Relaxed structures: R-3m Ca2PI(10-14) on F-43m GaAs(110)

3 cells of Ca2PI(10-14) on 5 of GaAs(110), with [3-2-1-1] along [1-11]; the film is strained by +3.6% and −4.8% in the plane and +0.5% along its normal. The learned potential PET-MAD placed the film on the substrate, for up to three pairs of terminations. DFT then relaxed up to 6 Å on each side of the interface, with the rest of the substrate held and the rest of the film rigid, and the same atoms of each slab alone.

The interface (60 As, 36 Ca, 60 Ga, 18 I and 18 P atoms), relaxed in r2SCAN+rVV10:
192
Lattice="-7.9899 5.6497 0 -3.9949 -11.2994 0 0 0 53.76" pbc="T T F"
As -4.003 -10.071 6.527
As -7.998 -4.421 6.527
As -4.003 -4.421 6.527
As -7.998 1.229 6.527
As -4.003 1.229 6.527
Ga -6 -8.879 7.196
Ga -9.995 -3.229 7.196
Ga -6 -3.229 7.196
Ga -2.005 -3.229 7.196
Ga -6 2.421 7.196
Ga -3.996 -11.285 8.681
Ga -7.991 -5.635 8.681
Ga -3.996 -5.635 8.681
Ga -7.991 0.015 8.681
Ga -3.996 0.015 8.681
As -9.99 -7.053 8.78
As -5.995 -7.053 8.78
As -9.99 -1.403 8.78
As -5.995 -1.403 8.78
As -2 -1.403 8.78
As -3.996 -9.912 10.746
As -7.991 -4.263 10.746
As -3.996 -4.263 10.746
As -7.991 1.387 10.746
As -3.996 1.387 10.746
Ga -5.992 -8.489 10.778
Ga -9.988 -2.839 10.778
Ga -5.992 -2.839 10.778
Ga -1.998 -2.839 10.778
Ga -5.993 2.811 10.778
As -5.992 -7.062 12.76
Ga -7.99 -5.65 12.76
Ga -3.995 -5.65 12.76
As -9.987 -1.412 12.76
As -5.992 -1.412 12.76
As -1.998 -1.412 12.76
Ga -7.99 0 12.76
Ga -3.995 0 12.76
Ga 0 0 12.76
As -5.992 4.237 12.76
As -3.995 -9.887 14.757
Ga -5.992 -8.475 14.757
As -7.99 -4.237 14.757
As -3.995 -4.237 14.757
Ga -9.987 -2.825 14.757
Ga -5.992 -2.825 14.757
Ga -1.998 -2.825 14.757
As -7.99 1.412 14.757
As -3.995 1.412 14.757
Ga -5.992 2.825 14.757
As -5.992 -7.062 16.755
Ga -7.99 -5.65 16.755
Ga -3.995 -5.65 16.755
As -9.987 -1.412 16.755
As -5.992 -1.412 16.755
As -1.998 -1.412 16.755
Ga -7.99 0 16.755
Ga -3.995 0 16.755
Ga 0 0 16.755
As -5.992 4.237 16.755
As -3.995 -9.887 18.752
Ga -5.992 -8.475 18.752
As -7.99 -4.237 18.752
As -3.995 -4.237 18.752
Ga -9.987 -2.825 18.752
Ga -5.992 -2.825 18.752
Ga -1.998 -2.825 18.752
As -7.99 1.412 18.752
As -3.995 1.412 18.752
Ga -5.992 2.825 18.752
As -5.992 -7.062 20.75
Ga -7.99 -5.65 20.75
Ga -3.995 -5.65 20.75
As -9.987 -1.412 20.75
As -5.992 -1.412 20.75
As -1.998 -1.412 20.75
Ga -7.99 0 20.75
Ga -3.995 0 20.75
Ga 0 0 20.75
As -5.992 4.237 20.75
As -3.995 -9.887 22.747
Ga -5.992 -8.475 22.747
As -7.99 -4.237 22.747
As -3.995 -4.237 22.747
Ga -9.987 -2.825 22.747
Ga -5.992 -2.825 22.747
Ga -1.998 -2.825 22.747
As -7.99 1.412 22.747
As -3.995 1.412 22.747
Ga -5.992 2.825 22.747
As -9.985 -7.044 24.745
Ga -4.015 -5.717 24.67
As -9.995 -1.461 24.747
As -5.999 -1.409 24.736
As -1.974 -1.356 24.698
Ga -8.01 -0.017 24.704
Ga -3.987 0.009 24.722
As -5.997 -7.116 24.777
Ga -7.974 -5.655 24.787
Ga -3.974 -11.227 24.855
As -4.018 -4.179 26.564
As -7.992 1.541 26.622
Ga -10.013 -2.929 26.732
Ga -6.089 -2.882 26.694
Ga -2.052 -2.777 26.65
As -3.925 1.477 26.712
Ga -5.937 2.893 26.777
Ga -5.859 -8.43 26.883
As -8.019 -4.332 26.86
As -3.996 -10.018 27.043
Ga -7.974 -0.311 28.085
Ga -3.962 -5.906 28.181
Ga -3.986 -0.415 28.159
As -9.955 -1.492 28.724
As -6.03 -1.528 28.748
As -2.151 -1.798 28.879
As -5.866 3.991 28.899
As -5.883 -7.049 28.955
Ga -8.028 -5.637 29.04
Ga -8.053 5.054 29.154
Ca -11.086 -3.551 30.773
P -8.391 -4.574 31.19
Ca -7.157 -2.015 31.408
P -0.461 -0.336 31.525
Ca -3.433 -0.145 31.536
I -6.688 1.115 31.692
Ca -1.769 -3.228 31.848
P -4.513 -2.674 31.799
Ca -9.742 -7.09 31.865
Ca -5.609 -5.308 31.898
I -6.795 -8.412 32.009
I -2.528 -6.376 32.048
Ca -8.454 -4.643 34.406
Ca -0.436 -0.766 34.477
Ca -4.475 -2.758 34.568
P -9.687 -7.126 34.728
P -1.636 -3.321 34.726
I -3.612 -9.039 34.825
P -5.71 -5.295 34.756
I -7.651 -1.562 34.765
I -3.689 0.317 34.835
Ca -6.871 1.599 35.017
Ca -6.87 -7.853 35.068
Ca -2.869 -5.914 35.088
Ca -9.579 -7.296 37.604
Ca -5.583 -5.413 37.604
Ca -1.589 -3.53 37.604
P -6.766 -7.959 37.865
P -2.772 -6.076 37.865
I -8.762 -4.193 37.866
I -4.767 -2.309 37.866
I -0.772 -0.426 37.866
P -6.766 1.457 37.865
Ca -3.955 -8.622 38.126
Ca -7.95 -1.089 38.126
Ca -3.955 0.794 38.126
Ca -6.651 -8.109 40.702
Ca -2.656 -6.226 40.702
Ca -6.651 1.307 40.702
P -3.839 -8.771 40.964
I -9.829 -6.889 40.965
I -5.834 -5.005 40.965
I -1.839 -3.122 40.965
P -7.834 -1.239 40.964
P -3.839 0.645 40.964
Ca -9.017 -3.785 41.224
Ca -5.022 -1.901 41.224
Ca -1.027 -0.018 41.224
Ca -3.732 -8.915 43.817
Ca -7.727 -1.382 43.817
Ca -3.732 0.501 43.817
I -6.908 -7.709 44.003
I -2.913 -5.826 44.003
P -8.919 -3.926 44.041
P -4.925 -2.042 44.041
P -0.93 -0.159 44.041
I -6.908 1.707 44.003
Ca -10.108 -6.481 44.291
Ca -6.113 -4.598 44.291
Ca -2.118 -2.714 44.291
Ca -8.804 -4.102 46.865
Ca -4.809 -2.219 46.865
Ca -0.814 -0.336 46.865
P -9.989 -6.67 47.11
P -5.994 -4.787 47.11
P -1.999 -2.904 47.11
I -4.012 -8.512 47.249
Ca -7.249 -7.247 47.188
Ca -3.254 -5.364 47.188
I -8.007 -0.979 47.249
I -4.012 0.904 47.249
Ca -7.249 2.169 47.188

The strained slab of R-3m Ca2PI(10-14) alone (36 Ca, 18 I and 18 P atoms), relaxed in r2SCAN+rVV10:
72
Lattice="-7.9899 5.6497 0 -3.9949 -11.2994 0 0 0 28.8" pbc="T T F"
Ca -3.35 -9.463 6.631
I -6.594 -8.201 6.566
I -2.598 -6.319 6.565
Ca -7.346 -1.929 6.632
Ca -3.351 -0.045 6.63
I -6.595 1.215 6.567
P -8.601 -4.39 6.704
P -4.606 -2.506 6.704
P -0.611 -0.623 6.705
Ca -5.793 -5.076 6.949
Ca -1.802 -3.191 6.948
Ca -9.788 -6.958 6.951
Ca -8.481 -4.584 9.525
Ca -4.488 -2.703 9.526
Ca -0.494 -0.818 9.526
I -3.689 -9.01 9.818
P -9.671 -7.135 9.772
P -5.678 -5.253 9.772
P -1.682 -3.37 9.771
I -7.685 -1.475 9.818
I -3.688 0.407 9.819
Ca -6.867 -7.802 9.997
Ca -2.872 -5.918 9.997
Ca -6.865 1.616 9.996
Ca -9.576 -7.282 12.59
Ca -5.581 -5.399 12.59
Ca -1.586 -3.516 12.59
P -6.764 -7.945 12.851
P -2.769 -6.061 12.851
I -8.759 -4.179 12.852
I -4.764 -2.295 12.852
I -0.769 -0.412 12.852
P -6.764 1.472 12.851
Ca -3.952 -8.607 13.112
Ca -7.947 -1.075 13.112
Ca -3.952 0.809 13.112
Ca -6.648 -8.095 15.688
Ca -2.653 -6.212 15.688
Ca -6.648 1.321 15.688
P -3.836 -8.757 15.95
I -9.826 -6.874 15.951
I -5.831 -4.991 15.951
I -1.836 -3.108 15.951
P -7.831 -1.224 15.95
P -3.836 0.659 15.95
Ca -9.014 -3.771 16.21
Ca -5.019 -1.887 16.21
Ca -1.024 -0.004 16.21
Ca -3.729 -8.901 18.803
Ca -7.724 -1.368 18.803
Ca -3.729 0.515 18.803
I -6.905 -7.695 18.989
I -2.91 -5.812 18.989
P -8.916 -3.912 19.027
P -4.922 -2.028 19.027
P -0.927 -0.145 19.027
I -6.905 1.721 18.989
Ca -10.105 -6.467 19.277
Ca -6.11 -4.583 19.277
Ca -2.115 -2.7 19.277
Ca -8.801 -4.088 21.851
Ca -4.806 -2.205 21.851
Ca -0.811 -0.322 21.851
P -9.986 -6.656 22.096
P -5.991 -4.773 22.096
P -1.996 -2.89 22.096
I -4.009 -8.498 22.235
Ca -7.246 -7.233 22.174
Ca -3.251 -5.35 22.174
I -8.004 -0.965 22.235
I -4.009 0.918 22.235
Ca -7.246 2.183 22.174
